Relaxed crystal structures

CdIn2SnAs4 (I-42m), relaxed in HSEsol:
{"group": "I-42m", "cell": {"a": 6.064, "c": 12.003}, "sites": [["Cd", "2a", 0, 0, 0], ["In", "4d", 0, 0.5, 0.25], ["Sn", "2b", 0, 0, 0.5], ["As", "8i", 0.2479, 0.2479, 0.3757]]}
